Relaxed surfaces of SrTlO2 (R-3m)

Miller indices refer to the conventional cell with roughly a = 3.6 Å, c = 17.4 Å. A slab's termination, or an adsorbate's site, needn't be the most stable one. Unless it was free, the lattice is the bulk crystal's, which may come from another functional.

A (10-17) slab (24 O, 12 Sr and 12 Tl atoms), relaxed in r2SCAN with the first 18 atoms held:
48
Lattice="3.6753 0 0 0 18.7669 0 0 0 27.0724" pbc="T T F"
Tl 1.838 0.913 11.591
Tl 0 10.296 11.591
O 1.838 8.559 12.104
O 0 17.943 12.104
Sr 0 6.864 12.563
Sr 1.838 16.248 12.563
O 1.838 5.169 13.023
O 0 14.553 13.023
Tl 0 3.432 13.536
Tl 1.838 12.816 13.536
O 1.838 1.695 14.05
O 0 11.079 14.05
Sr 0 0 14.509
Sr 1.838 9.383 14.509
O 0 7.688 14.968
O 1.838 17.072 14.968
Tl 1.838 5.951 15.482
Tl 0 15.335 15.482
Tl 0 5.288 7.692
O 1.838 3.577 8.307
Sr 0 1.925 8.516
Sr 1.838 11.178 8.469
O 0 12.501 8.577
Tl 0 17.006 9.33
Tl 1.838 7.793 9.401
O 1.838 0.764 9.538
O 0 9.651 9.619
O 0 5.87 10.285
O 1.838 15.493 10.296
Sr 0 13.854 10.396
Sr 1.838 4.378 10.607
O 0 2.622 11.541
O 1.838 11.969 11.573
O 0 4.279 15.5
O 1.838 13.626 15.531
Sr 0 11.869 16.465
Sr 1.838 2.394 16.676
O 0 0.755 16.777
O 1.838 10.378 16.787
O 1.838 6.597 17.453
O 0 15.484 17.534
Tl 0 8.455 17.671
Tl 1.838 18.009 17.743
O 1.838 3.747 18.496
Sr 0 5.07 18.603
Sr 1.838 14.322 18.556
O 0 12.671 18.765
Tl 1.838 10.959 19.381

A (10-17) slab (12 O, 6 Sr and 6 Tl atoms), relaxed in r2SCAN with the first 10 atoms held:
24
Lattice="3.6753 0 0 -1.8376 9.3834 0 0 0 26.559" pbc="T T F"
Tl 0 5.258 11.077
O 1.838 3.521 11.591
Sr 0 1.826 12.05
O 1.838 0.131 12.509
Tl 1.838 7.777 13.023
O 0 6.04 13.536
Sr 1.838 4.345 13.996
O 0 2.65 14.455
Tl 1.838 0.913 14.968
O 1.838 8.559 15.482
Sr 1.838 6.002 8
O 0 7.34 8.067
Tl 1.838 2.64 9.028
O 0 4.45 9.112
O 0 1.002 9.814
Sr 0 8.751 9.832
O 1.838 6.835 10.975
Sr 0 6.787 15.993
O 1.838 5.227 16.326
O 1.838 1.353 17.022
Tl 0 3.469 17.231
Sr 1.838 9.322 17.887
O 0 7.68 18.272
Tl 1.838 6.054 18.977

A (10-11) slab (16 O, 8 Sr and 8 Tl atoms), relaxed in r2SCAN with the first 10 atoms held:
32
Lattice="6.1152 0 0 2.2089 7.0108 0 0 0 27.9191" pbc="T T F"
Sr 1.104 1.579 12.395
Sr 2.209 5.084 12.395
O 3.153 2.86 13.183
O 4.258 6.365 13.183
Tl 4.162 0.615 13.96
Tl 5.266 4.121 13.96
O 6.275 1.876 14.736
O 7.38 5.382 14.736
Sr 2.209 3.157 15.524
Sr 3.313 6.663 15.524
Tl 4.395 4.461 7.969
O 5.165 2.433 8.952
O 6.231 5.522 9.003
Sr 5.866 0.112 9.14
Sr 1.276 3.387 9.343
O 1.879 1.058 10.152
O 3.336 4.697 10.229
Tl 5.198 6.237 10.847
Tl 4.344 2.679 11.037
O 5.002 0.354 11.404
O 6.349 3.722 11.547
O 3.08 1.014 16.372
O 4.426 4.382 16.515
Tl 5.085 2.057 16.882
Tl 6.439 5.51 17.072
O 6.093 0.039 17.69
O 1.434 3.678 17.767
Sr 2.037 1.349 18.576
Sr 3.562 4.624 18.779
O 5.407 6.225 18.916
O 4.263 2.304 18.967
Tl 5.034 0.275 19.95

A (10-14) slab (8 O, 4 Sr and 4 Tl atoms), relaxed in r2SCAN with the first 8 atoms held:
16
Lattice="3.6753 0 0 0 7.1346 0 0 0 23.1164" pbc="T T F"
Sr 0 0 10.279
O 1.838 1.756 10.299
Tl 0 3.567 10.279
O 1.838 5.378 10.259
O 0 0.137 12.817
Sr 1.838 1.893 12.837
Tl 1.838 5.461 12.837
O 0 3.649 12.858
Tl 1.838 1.576 7.372
Sr 1.838 5.259 7.701
O 0 6.87 7.874
O 0 3.653 8.203
O 1.838 5.375 14.914
O 1.838 2.158 15.242
Sr 0 3.769 15.415
Tl 0 0.317 15.744
